Crystal record: SrCu4Ag (R3m)

This crystal was built from SrAu5 (F-43m; itself a constructed crystal) by replacing Au by Ag, then replacing 80% of the Ag by Cu in an ordered pattern.

Method
Structure relaxed by r2SCAN in a DFT program. Relaxed separately: the hybrid HSE06 and PBEsol.

Computing times, on virtual CPUs of a shared AMD EPYC server
Method | k-points | One run
r2SCAN | 8×8×8 | 70 s on 1 CPU
PBEsol | 8×8×8 | 47 s on 1 CPU
r2SCAN+SOC | 8×8×8 | 2.2 min on 1 CPU
HSE06 | 7×7×7 | 56 s on 6 CPUs
One run is the wall time to compute the 6-atom cell from scratch, at fixed geometry with those k-points, plus any analysis of its bands, orbitals and charges, which differs between methods.

HSE06 tends to make a metal's bands too wide and its moments too large, so a GGA is often nearer to measurement. The density of states is a broadened average over interpolated bands, and can be 20% or more from the value at the Fermi level itself.

Properties
Formation energy (eV/atom): r2SCAN gives 0.063, HSE06 gives 0.030, PBEsol gives 0.062
Volume per atom (Å³): r2SCAN gives 17.03, HSE06 gives 17.70, PBEsol gives 16.44
Bulk modulus (GPa): HSE06 gives 58, PBEsol gives 76
Density of states within 0.4 eV of E_F (states/eV per atom): r2SCAN gives 0.39, HSE06 gives 0.33, PBEsol gives 0.42
Shear modulus (GPa): HSE06 gives 19, PBEsol gives 24
Debye temperature from elasticity (K): HSE06 gives 211, PBEsol gives 233

It has no band gap in r2SCAN. It has none in HSE06 either.

Stability
At 0 K, r2SCAN finds no imaginary vibration at the zone centre. In r2SCAN it is unstable against its elements.

Structure
data_SrCu4Ag
_symmetry_space_group_name_H-M 'R3m'
_symmetry_Int_Tables_number 160
_cell_length_a 4.984
_cell_length_b 4.984
_cell_length_c 14.253
_cell_angle_alpha 90
_cell_angle_beta 90
_cell_angle_gamma 120
loop_
_atom_site_label
_atom_site_fract_x
_atom_site_fract_y
_atom_site_fract_z
Sr1 0 0 0.9993
Cu1 0 0 0.7944
Cu2 0.1658 0.3316 0.1951
Ag1 0 0 0.3711